Relaxed structures: C2/c BiO2(001) on C2/c BiVO4(11-1)

2 cells of BiO2(001) on 2 of BiVO4(11-1), with [1-10] along [112]; the film is strained by +2.3% and −0.9% in the plane and −0.1% along its normal. The learned potential PET-MAD placed the film on the substrate, for up to three pairs of terminations. DFT then relaxed up to 6 Å on each side of the interface, with the rest of the substrate held and the rest of the film rigid, and the same atoms of each slab alone.

The interface (48 Bi, 128 O and 16 V atoms), relaxed in r2SCAN+rVV10:
192
Lattice="-2.5597 6.3216 0 -7.6757 -6.3216 0 0 0 53.76" pbc="T T F"
O -6.826 -1.869 6.82
O -4.268 4.453 6.82
Bi -5.151 0.012 7.041
Bi -0.034 0.012 7.041
O -8.305 -4.153 7.223
O -5.747 2.168 7.223
O -8.403 1.114 7.678
O -3.285 1.114 7.678
V -7.784 -2.681 7.889
V -5.226 3.641 7.889
O -9.211 -1.641 8.176
O -4.093 -1.641 8.176
O -6.238 -0.081 8.891
O -1.121 -0.081 8.891
V -7.649 0.969 9.178
V -2.532 0.969 9.178
O -6.971 -2.909 9.433
O -4.413 3.413 9.433
O -6.981 2.368 9.947
O -1.863 2.368 9.947
O -8.834 0.374 10.209
O -3.716 0.374 10.209
Bi -5.156 -1.753 10.28
Bi -2.598 4.568 10.28
Bi -7.694 -4.308 11.512
Bi -5.136 2.014 11.512
O -6.428 -0.1 11.65
O -1.31 -0.1 11.65
O -8.396 -2.045 11.863
O -3.278 -2.045 11.863
O -5.837 -2.995 12.283
O -3.279 3.327 12.283
V -7.673 -0.691 12.661
V -2.555 -0.69 12.661
O -8.944 0.441 12.941
O -3.826 0.441 12.941
O -6.403 1.874 13.542
O -1.285 1.874 13.542
V -5.114 -3.316 13.822
V -2.556 3.005 13.822
O -6.95 -1.012 14.2
O -1.832 -1.012 14.2
O -4.391 -1.962 14.62
O -1.833 4.359 14.62
O -6.385 -3.871 14.846
O -3.827 2.45 14.846
Bi -7.673 -5.975 14.996
Bi -5.115 0.347 14.996
Bi -7.674 -2.288 16.161
Bi -5.116 4.034 16.161
O -6.404 1.93 16.311
O -1.286 1.93 16.311
O -8.398 0.021 16.538
O -3.28 0.021 16.538
O -5.839 -0.929 16.957
O -3.281 5.393 16.957
V -7.674 1.375 17.336
V -2.557 1.375 17.336
O -6.386 -3.815 17.615
O -3.828 2.506 17.615
O -8.962 -2.382 18.217
O -3.845 -2.382 18.217
V -5.116 -1.251 18.496
V -2.558 5.071 18.496
O -6.951 1.054 18.874
O -1.834 1.054 18.874
O -9.542 0.106 19.284
O -4.418 0.101 19.297
O -6.369 -1.846 19.498
O -3.817 4.504 19.534
Bi -5.138 2.432 19.637
Bi -7.632 -3.894 19.697
Bi -7.681 -0.201 20.847
Bi -2.489 -0.195 20.819
O -8.968 -2.358 21.023
O -3.815 -2.311 20.981
O -5.816 -4.207 21.174
O -3.279 2.117 21.246
O -5.894 1.106 21.702
O -0.681 1.021 21.769
V -5.112 -2.837 21.987
V -2.582 3.468 22.023
O -6.365 -1.674 22.223
O -3.845 4.635 22.313
O -8.764 -0.335 22.838
O -3.762 -0.283 22.876
V -5.124 0.769 23.19
V -7.606 -5.593 23.317
O -4.433 -3.045 23.536
O -1.934 3.212 23.615
O -7.045 -4.174 23.823
O -4.428 2.18 23.887
Bi -2.68 -1.795 24.209
Bi -7.606 -1.557 24.305
O -6.194 0.131 24.334
O -1.322 0.317 24.405
O -9.053 -0.27 25.335
Bi -2.642 1.922 25.302
O -3.688 -0.182 25.631
O -4.326 3.563 26.308
O -6.185 -1.861 26.472
O -8.539 -3.812 26.651
Bi -10.091 0.005 27.016
Bi -4.911 -0.39 27.22
O -6.137 1.248 27.583
Bi -7.432 -2.812 28.027
O -8.447 -0.956 28.121
O -6.433 -4.705 28.171
O -3.593 1.367 28.152
Bi -4.867 3.092 28.194
O -3.319 -1.259 28.283
O -3.405 4.374 29.022
O -5.905 -1.678 29.052
Bi -7.586 0.604 29.503
Bi -2.368 0.41 29.662
O -8.479 -3.314 29.847
O -5.99 2.839 29.966
O -9.319 -0.214 30.69
O -4.113 -0.236 30.732
Bi -2.333 4.118 30.799
Bi -4.941 -2.178 30.863
O -5.832 -4.05 30.957
O -3.184 2.171 30.964
O -6.576 -1.06 31.606
O -1.458 -1.06 31.606
Bi -7.382 -4.918 32.166
Bi -4.824 1.403 32.166
O -9.124 -2.466 32.714
O -4.007 -2.466 32.714
O -8.31 0.63 33.362
O -3.192 0.63 33.362
Bi -7.495 -1.309 33.482
Bi -2.377 -1.309 33.482
O -6.673 -3.246 33.597
O -4.115 3.075 33.597
O -5.855 -0.157 34.239
O -0.737 -0.157 34.239
Bi -5.05 -4.018 34.802
Bi -2.492 2.303 34.802
O -8.423 -1.563 35.351
O -3.305 -1.563 35.351
O -6.683 -4.786 35.995
O -4.125 1.536 35.995
Bi -10.055 -0.405 36.114
Bi -4.937 -0.405 36.114
O -5.756 -2.343 36.234
O -3.198 3.979 36.234
O -6.576 0.748 36.875
O -1.458 0.748 36.875
Bi -7.382 -3.111 37.435
Bi -4.824 3.211 37.435
O -9.125 -0.658 37.983
O -4.007 -0.658 37.983
O -5.751 -3.884 38.632
O -3.193 2.437 38.632
Bi -7.495 0.499 38.751
Bi -2.377 0.499 38.751
O -6.673 -1.439 38.866
O -4.115 4.883 38.866
O -5.855 1.651 39.508
O -0.738 1.651 39.508
Bi -5.05 -2.211 40.071
Bi -2.492 4.111 40.071
O -8.423 0.244 40.62
O -3.305 0.244 40.62
O -6.615 -3.04 41.327
O -4.08 3.263 41.261
Bi -7.519 -4.957 41.414
Bi -4.925 1.371 41.355
O -5.793 -0.563 41.513
O -3.14 5.738 41.533
O -1.391 2.509 42.32
O -6.4 2.636 42.331
Bi -7.443 -1.365 42.667
Bi -2.335 -1.301 42.715
O -3.988 0.921 43.198
O -6.519 -5.24 43.302
O -3.437 3.995 43.936
Bi -5.031 -3.995 43.984
O -6.029 -2.185 44.063
O -6.67 0.289 44.096
O -1.469 0.242 44.158
Bi -2.391 2.109 44.188
O -3.52 -1.633 44.816
Bi -4.901 -0.081 45.1
O -8.988 -2.918 45.314
Bi -2.584 5.274 45.461
O -3.78 1.551 45.722
O -6.932 2.234 45.891
Bi -3.375 -2.376 46.885
O -3.981 4.805 46.871
O -4.995 -0.905 46.958

The strained slab of C2/c BiO2(001) alone (32 Bi and 64 O atoms), relaxed in r2SCAN+rVV10:
96
Lattice="-2.5597 6.3216 0 -7.6757 -6.3216 0 0 0 35.84" pbc="T T F"
O -2.427 5.91 7.02
O -3.261 0.448 7.329
Bi -1.341 1.217 7.354
O -4.025 3.709 8.297
O -8.83 -3.101 8.673
Bi -4.644 -0.02 8.782
Bi -2.475 4.993 8.811
O -1.033 0.406 9.301
O -6.174 1.727 9.282
O -6.372 -4.448 9.861
O -8.33 -0.862 9.853
O -3.278 -1.187 10.149
O -3.726 1.425 10.123
Bi -4.978 3.199 10.059
Bi -7.467 -2.81 10.237
O -3.266 4.362 10.831
O -5.902 -1.623 10.864
Bi -7.617 0.856 11.198
Bi -2.3 0.436 11.382
O -8.541 -3.332 11.875
O -5.98 2.94 11.909
O -9.28 -0.164 12.513
O -4.082 -0.17 12.622
Bi -4.915 -2.062 12.738
O -5.884 -3.941 12.756
O -3.227 2.31 12.85
Bi -2.376 4.207 12.775
O -6.559 -0.993 13.493
O -1.441 -0.993 13.493
Bi -7.365 -4.852 14.054
Bi -4.807 1.47 14.054
O -9.107 -2.399 14.601
O -3.99 -2.399 14.601
O -8.293 0.696 15.25
O -3.175 0.696 15.25
Bi -7.477 -1.242 15.369
Bi -2.36 -1.242 15.369
O -6.656 -3.18 15.485
O -4.098 3.142 15.485
O -5.838 -0.09 16.126
O -0.72 -0.09 16.126
Bi -5.033 -3.952 16.689
Bi -2.475 2.37 16.689
O -8.406 -1.497 17.238
O -3.288 -1.497 17.238
O -6.666 -4.72 17.882
O -4.108 1.602 17.882
Bi -10.037 -0.339 18.002
Bi -4.92 -0.338 18.002
O -5.739 -2.276 18.121
O -3.181 4.045 18.121
O -6.559 0.814 18.762
O -1.441 0.814 18.762
Bi -7.365 -3.045 19.323
Bi -4.807 3.277 19.323
O -9.108 -0.592 19.87
O -3.99 -0.592 19.87
O -5.734 -3.818 20.519
O -3.176 2.503 20.519
Bi -7.478 0.565 20.638
Bi -2.36 0.565 20.638
O -6.656 -1.372 20.753
O -4.098 4.949 20.753
O -5.838 1.717 21.395
O -0.721 1.717 21.395
Bi -5.033 -2.144 21.958
Bi -2.475 4.177 21.958
O -8.406 0.311 22.507
O -3.288 0.311 22.507
O -4.062 3.33 23.149
O -6.597 -2.973 23.215
Bi -4.908 1.437 23.242
Bi -7.502 -4.89 23.302
O -5.776 -0.496 23.4
O -3.123 5.804 23.42
O -1.374 2.575 24.207
O -6.383 2.703 24.219
Bi -7.426 -1.299 24.554
Bi -2.318 -1.235 24.603
O -3.971 0.988 25.085
O -6.501 -5.173 25.189
O -3.42 4.061 25.824
Bi -5.014 -3.929 25.871
O -6.012 -2.119 25.95
O -1.452 0.308 26.045
O -6.653 0.356 25.984
Bi -2.374 2.175 26.075
O -3.503 -1.566 26.703
Bi -4.884 -0.015 26.988
O -8.971 -2.852 27.201
Bi -2.567 5.34 27.348
O -3.763 1.618 27.61
O -6.915 2.301 27.778
Bi -3.358 -2.31 28.772
O -4.978 -0.839 28.845
O -3.963 4.871 28.759

The interface (48 Bi, 128 O and 16 V atoms), relaxed in r2SCAN+rVV10:
192
Lattice="-2.5597 6.3216 0 -7.6757 -6.3216 0 0 0 56" pbc="T T F"
O -6.826 -1.869 6.993
O -4.268 4.453 6.993
Bi -5.151 0.012 7.213
Bi -0.034 0.012 7.213
O -8.305 -4.153 7.396
O -5.747 2.168 7.396
O -8.403 1.114 7.85
O -3.285 1.114 7.85
V -7.784 -2.681 8.062
V -5.226 3.641 8.062
O -9.211 -1.641 8.348
O -4.093 -1.641 8.348
O -6.238 -0.081 9.063
O -1.121 -0.081 9.063
V -7.649 0.969 9.35
V -2.532 0.969 9.35
O -6.971 -2.909 9.606
O -4.413 3.413 9.606
O -6.981 2.368 10.12
O -1.863 2.368 10.12
O -8.834 0.374 10.382
O -3.716 0.374 10.382
Bi -5.156 -1.753 10.452
Bi -2.598 4.568 10.452
Bi -7.694 -4.308 11.684
Bi -5.136 2.014 11.684
O -6.428 -0.1 11.822
O -1.31 -0.1 11.822
O -8.396 -2.045 12.036
O -3.278 -2.045 12.036
O -5.837 -2.995 12.456
O -3.279 3.327 12.456
V -7.673 -0.691 12.834
V -2.555 -0.69 12.834
O -8.944 0.441 13.113
O -3.826 0.441 13.113
O -6.403 1.874 13.715
O -1.285 1.874 13.715
V -5.114 -3.316 13.994
V -2.556 3.005 13.994
O -6.95 -1.012 14.372
O -1.832 -1.012 14.372
O -4.391 -1.962 14.792
O -1.833 4.359 14.792
O -6.385 -3.871 15.019
O -3.827 2.45 15.019
Bi -7.673 -5.975 15.169
Bi -5.115 0.347 15.169
Bi -7.674 -2.288 16.333
Bi -5.116 4.034 16.333
O -6.404 1.93 16.484
O -1.286 1.93 16.484
O -8.398 0.021 16.71
O -3.28 0.021 16.71
O -5.839 -0.929 17.13
O -3.281 5.393 17.13
V -7.674 1.375 17.508
V -2.557 1.375 17.508
O -6.386 -3.815 17.788
O -3.828 2.506 17.788
O -8.962 -2.382 18.389
O -3.845 -2.382 18.389
V -5.116 -1.251 18.669
V -2.558 5.071 18.669
O -6.951 1.054 19.047
O -1.834 1.054 19.047
O -9.542 0.123 19.422
O -4.426 0.108 19.458
O -6.387 -1.829 19.668
O -3.813 4.496 19.702
Bi -7.656 -3.904 19.803
Bi -5.084 2.44 19.833
Bi -7.609 -0.179 21.003
Bi -2.551 -0.184 21.04
O -9.03 -2.292 21.139
O -3.864 -2.316 21.14
O -5.835 -4.272 21.32
O -3.253 2.066 21.403
O -5.859 1.027 21.897
O -0.716 0.953 21.948
V -5.15 -2.888 22.117
V -2.553 3.451 22.185
O -6.459 -1.781 22.349
O -3.921 4.557 22.517
O -3.638 -0.245 23.127
O -8.713 -0.315 23.194
V -7.569 -5.603 23.441
V -5.053 0.777 23.432
O -4.484 -3.093 23.659
O -1.79 3.241 23.663
O -7.009 -4.182 23.997
O -4.516 2.24 24.127
Bi -2.62 -1.99 24.277
Bi -7.631 -1.843 24.371
O -6.036 -0.017 24.514
O -0.847 -0.039 24.743
O -8.817 -1.487 26.27
O -4.148 4.461 26.75
Bi -2.743 6.007 26.762
O -6.985 -4.754 26.867
O -1.8 0.975 27.632
Bi -8.219 -3.524 28.057
Bi -5.486 3.71 28.166
O -4.244 -0.775 28.39
O -9.789 -0.534 28.836
O -3.742 2.583 29.181
O -6.38 -3.86 29.315
Bi -3.043 0.599 29.324
O -7.163 -1.266 29.379
O -2.075 -1.333 29.637
Bi -8.162 0.523 29.575
O -6.469 1.674 30.123
O -1.37 1.699 30.186
Bi -5.696 -2.12 30.667
Bi -3.036 4.116 30.756
O -3.962 0.33 31.212
O -9.004 0.304 31.425
O -7.322 -2.926 31.88
O -4.728 3.365 31.92
Bi -5.558 1.443 32.04
Bi -8.13 -4.884 32.066
O -6.394 -0.491 32.156
O -1.256 -0.496 32.194
O -4.641 -3.748 32.805
O -2.083 2.573 32.805
Bi -8.007 -1.286 33.365
Bi -2.889 -1.286 33.365
O -7.19 -5.154 33.912
O -4.632 1.167 33.912
O -6.375 -2.059 34.561
O -3.817 4.263 34.561
Bi -5.56 -3.998 34.68
Bi -3.002 2.324 34.68
O -7.298 0.387 34.796
O -2.18 0.387 34.796
O -9.038 -2.845 35.437
O -3.92 -2.845 35.437
Bi -5.675 -0.385 36.001
Bi -0.557 -0.385 36.001
O -6.488 -4.252 36.549
O -3.93 2.07 36.549
O -7.308 -1.153 37.193
O -2.191 -1.153 37.193
Bi -8.12 -3.094 37.313
Bi -5.562 3.228 37.313
O -6.381 1.29 37.432
O -1.263 1.29 37.432
O -4.641 -1.941 38.074
O -2.083 4.381 38.074
Bi -8.007 0.522 38.634
Bi -2.89 0.522 38.634
O -7.19 -3.347 39.181
O -4.632 2.975 39.181
O -6.376 -0.252 39.83
O -1.258 -0.252 39.83
Bi -5.56 -2.19 39.949
Bi -3.002 4.132 39.949
O -7.298 2.194 40.065
O -2.18 2.194 40.065
O -9.038 -1.038 40.706
O -3.921 -1.038 40.706
Bi -8.233 -4.899 41.27
Bi -5.675 1.422 41.27
O -6.488 -2.445 41.818
O -3.93 3.877 41.818
Bi -2.996 -1.312 42.526
O -2.178 0.625 42.452
O -7.296 0.656 42.519
Bi -8.123 -1.305 42.589
O -6.384 3.074 42.848
O -1.254 3.07 42.767
O -4.587 -0.14 43.377
O -9.672 -0.185 43.548
Bi -2.941 2.296 43.802
Bi -5.492 -4.114 43.923
O -2.128 -1.563 44.415
O -7.173 -1.619 44.502
Bi -5.555 -0.443 45.146
O -1.492 1.378 45.1
O -6.617 1.373 45.281
Bi -3.044 5.787 45.38
O -2.41 3.784 45.551
O -4.758 -2.304 45.786
Bi -5.288 3.298 46.22
O -4.284 0.743 46.356
O -7.065 -5.561 46.51
Bi -8.33 -3.7 46.63
O -1.923 -1.042 46.986
O -2.011 1.933 48.019
Bi -3.215 0.299 48.138
O -5.398 2.996 48.523
O -4.976 1.853 49.001

The strained slab of C2/c BiO2(001) alone (32 Bi and 64 O atoms), relaxed in r2SCAN+rVV10:
96
Lattice="-2.5597 6.3216 0 -7.6757 -6.3216 0 0 0 35.84" pbc="T T F"
O -7.181 -5.02 6.607
O -9.061 -1.947 6.627
O -4.362 4.527 6.777
Bi -2.767 5.756 7.096
O -1.825 0.908 7.787
Bi -8.209 -3.624 7.927
Bi -5.574 3.755 8.281
O -4.302 -0.758 8.621
O -9.816 -0.462 9.079
O -6.259 -3.92 9.237
O -3.753 2.59 9.285
O -7.2 -1.282 9.49
Bi -3.044 0.617 9.51
O -2.055 -1.33 9.726
Bi -8.106 0.53 9.772
O -6.416 1.675 10.289
O -1.39 1.724 10.35
Bi -5.727 -2.136 10.764
Bi -3.042 4.072 10.88
O -3.934 0.34 11.401
O -8.971 0.35 11.602
O -7.328 -2.942 11.989
O -4.731 3.366 12.059
Bi -8.143 -4.892 12.213
Bi -5.552 1.443 12.204
O -6.394 -0.501 12.269
O -1.244 -0.508 12.334
O -4.637 -3.744 12.952
O -2.079 2.578 12.952
Bi -8.002 -1.281 13.512
Bi -2.885 -1.281 13.512
O -7.185 -5.15 14.06
O -4.627 1.172 14.06
O -6.371 -2.055 14.709
O -3.813 4.267 14.709
Bi -5.555 -3.993 14.828
Bi -2.997 2.329 14.828
O -7.293 0.391 14.943
O -2.175 0.391 14.943
O -9.033 -2.841 15.585
O -3.916 -2.841 15.585
Bi -5.67 -0.381 16.148
Bi -0.553 -0.381 16.148
O -6.484 -4.248 16.697
O -3.926 2.074 16.697
O -7.304 -1.149 17.341
O -2.186 -1.149 17.341
Bi -8.115 -3.089 17.46
Bi -5.557 3.232 17.46
O -6.376 1.295 17.58
O -1.259 1.295 17.58
O -4.637 -1.936 18.221
O -2.079 4.385 18.221
Bi -8.003 0.526 18.782
Bi -2.885 0.526 18.782
O -7.185 -3.342 19.329
O -4.627 2.979 19.329
O -6.371 -0.247 19.977
O -1.253 -0.247 19.977
Bi -5.555 -2.186 20.097
Bi -2.997 4.136 20.097
O -7.293 2.199 20.212
O -2.176 2.199 20.212
O -9.034 -1.033 20.854
O -3.916 -1.033 20.854
Bi -8.228 -4.895 21.417
Bi -5.67 1.427 21.417
O -6.484 -2.44 21.966
O -3.926 3.881 21.966
O -2.173 0.629 22.6
Bi -8.119 -1.301 22.737
Bi -2.991 -1.307 22.673
O -7.292 0.66 22.666
O -1.249 3.074 22.915
O -6.38 3.078 22.996
O -4.583 -0.135 23.524
O -9.668 -0.181 23.695
Bi -2.936 2.301 23.95
Bi -5.487 -4.109 24.07
O -7.169 -1.614 24.649
O -2.123 -1.558 24.563
O -1.487 1.383 25.247
Bi -5.551 -0.439 25.294
O -6.612 1.378 25.429
Bi -3.039 5.792 25.527
O -2.406 3.788 25.699
O -4.753 -2.3 25.933
Bi -5.283 3.303 26.368
O -4.279 0.748 26.503
O -7.061 -5.556 26.658
Bi -8.325 -3.696 26.777
O -1.919 -1.037 27.134
O -2.007 1.938 28.167
Bi -3.211 0.303 28.285
O -5.393 3.001 28.67
O -4.971 1.857 29.149
